Relaxed structures: Pt(001) on LaInO3(001) (orthorhombic perovskite structure)

The metal film is strained to fit the substrate, and the learned potential PET-MAD placed it. DFT then relaxed the substrate's upper half and the film's two nearest planes, with the rest of the film rigid.

The interface (8 In, 8 La, 24 O and 24 Pt atoms), relaxed in r2SCAN+rVV10:
64
Lattice="5.9343 0 0 0 8.2191 0 0 0 28.9049" pbc="T T F"
O 3.783 4.197 5.5
O 3.782 8.13 5.5
O 0.314 2.054 5.646
La 2.694 2.054 6.011
La 2.743 6.163 6.271
In 5.682 0.082 6.353
In 5.682 4.025 6.353
O 0.272 6.163 6.522
O 1.662 0.404 7.445
O 1.663 3.704 7.445
O 4.843 0.353 8.255
O 4.843 3.756 8.256
O 3.23 6.164 8.518
In 2.946 0.009 9.166
La 0.292 2.054 9.151
In 2.946 4.099 9.167
La 5.645 6.164 9.259
O 2.681 2.054 9.793
O 1.177 4.597 10.318
O 1.177 7.732 10.318
O 4.125 4.618 10.927
O 4.124 7.708 10.927
O 5.627 2.053 11.46
La 2.635 6.163 11.931
In 5.893 0.008 12.051
In 5.894 4.098 12.05
La 3.212 2.052 12.175
O 0.232 6.162 12.616
O 1.73 0.507 13.201
O 1.73 3.596 13.201
O 4.628 0.454 13.791
O 4.629 3.649 13.791
O 3.159 6.161 14.271
La 0.238 2.051 14.804
La 5.536 6.16 14.845
In 2.882 4.153 15.022
In 2.882 8.168 15.023
O 2.762 2.051 15.573
O 0.847 4.344 15.672
O 0.847 7.976 15.672
Pt 3.671 2.048 17.49
Pt 0.459 4.769 17.622
Pt 3.644 4.803 17.601
Pt 0.458 7.544 17.622
Pt 3.644 7.511 17.601
Pt 0.548 2.047 17.851
Pt 2.124 0.659 19.5
Pt 2.125 3.434 19.5
Pt 2.093 6.156 19.459
Pt 5.121 6.157 19.533
Pt 4.991 0.673 19.559
Pt 4.991 3.421 19.559
Pt 0.611 2.047 21.369
Pt 3.578 2.047 21.369
Pt 0.611 4.786 21.369
Pt 3.578 4.786 21.369
Pt 0.611 7.526 21.369
Pt 3.578 7.526 21.369
Pt 2.095 0.677 23.332
Pt 5.062 0.677 23.332
Pt 2.095 3.416 23.332
Pt 5.062 3.416 23.332
Pt 2.095 6.156 23.332
Pt 5.062 6.156 23.332

The substrate's slab alone (8 In, 8 La and 24 O atoms), relaxed in r2SCAN+rVV10:
40
Lattice="5.9343 0 0 0 8.2191 0 0 0 28.9049" pbc="T T F"
O 3.783 4.197 5.5
O 3.782 8.13 5.5
O 0.314 2.054 5.646
La 2.694 2.054 6.011
La 2.743 6.163 6.271
In 5.682 0.082 6.353
In 5.682 4.025 6.353
O 0.272 6.163 6.522
O 1.662 0.404 7.445
O 1.663 3.704 7.445
O 4.843 0.353 8.255
O 4.843 3.756 8.256
O 3.23 6.164 8.518
In 2.946 0.009 9.166
La 0.292 2.054 9.151
In 2.946 4.099 9.167
La 5.645 6.164 9.259
O 2.681 2.054 9.793
O 1.177 4.597 10.318
O 1.177 7.732 10.318
O 4.135 4.647 10.931
O 4.134 7.681 10.932
O 5.628 2.054 11.457
La 2.664 6.164 11.994
La 3.26 2.054 12.15
In 5.891 4.119 12.062
In 5.891 8.207 12.062
O 0.29 6.163 12.717
O 1.796 0.431 13.043
O 1.795 3.676 13.043
O 4.675 0.451 13.823
O 4.675 3.656 13.821
O 3.299 6.162 14.571
In 2.823 0.025 14.874
La 0.302 2.054 14.903
In 2.823 4.08 14.874
La 5.798 6.163 15.005
O 2.738 2.055 15.406
O 0.923 4.29 15.751
O 0.924 8.036 15.751

The substrate's slab alone (8 In, 8 La and 24 O atoms), relaxed in r2SCAN+rVV10:
40
Lattice="5.9343 0 0 0 8.2191 0 0 0 28.9049" pbc="T T F"
O 3.783 4.197 5.5
O 3.782 8.13 5.5
O 0.314 2.054 5.646
La 2.694 2.054 6.011
La 2.743 6.163 6.271
In 5.682 0.082 6.353
In 5.682 4.025 6.353
O 0.272 6.163 6.522
O 1.662 0.404 7.445
O 1.663 3.704 7.445
O 4.843 0.353 8.255
O 4.843 3.756 8.256
O 3.23 6.164 8.518
In 2.946 0.009 9.166
La 0.292 2.054 9.151
In 2.946 4.099 9.167
La 5.645 6.164 9.259
O 2.681 2.054 9.793
O 1.177 4.597 10.318
O 1.177 7.732 10.318
O 4.158 4.656 10.916
O 4.158 7.67 10.916
O 5.628 2.054 11.456
La 2.671 6.164 11.991
In 5.903 0.004 12.081
La 3.247 2.054 12.109
In 5.903 4.105 12.081
O 0.264 6.164 12.749
O 1.865 0.358 12.997
O 1.865 3.749 12.997
O 4.616 0.405 13.796
O 4.616 3.703 13.795
O 3.231 6.163 14.741
In 2.706 0.081 14.898
In 2.706 4.026 14.898
La 5.704 6.163 14.987
La 5.654 2.054 15.23
O 3.276 2.054 15.601
O 0.805 4.192 15.75
O 0.805 8.134 15.751

The strained film alone (24 Pt atoms), relaxed in r2SCAN+rVV10:
24
Lattice="5.9343 0 0 0 8.2191 0 0 0 28.9049" pbc="T T F"
Pt 2.599 1.823 18.075
Pt 5.566 1.823 18.075
Pt 2.599 4.562 18.075
Pt 5.566 4.562 18.075
Pt 2.599 7.302 18.075
Pt 5.566 7.302 18.075
Pt 1.116 0.454 19.892
Pt 4.083 0.454 19.892
Pt 1.116 3.194 19.892
Pt 4.083 3.194 19.892
Pt 1.116 5.934 19.892
Pt 4.083 5.934 19.892
Pt 2.602 1.827 21.722
Pt 5.569 1.827 21.722
Pt 2.602 4.566 21.722
Pt 5.569 4.566 21.722
Pt 2.602 7.306 21.722
Pt 5.569 7.306 21.722
Pt 1.118 0.457 23.685
Pt 4.085 0.457 23.685
Pt 1.118 3.197 23.685
Pt 4.085 3.197 23.685
Pt 1.118 5.936 23.685
Pt 4.085 5.936 23.685
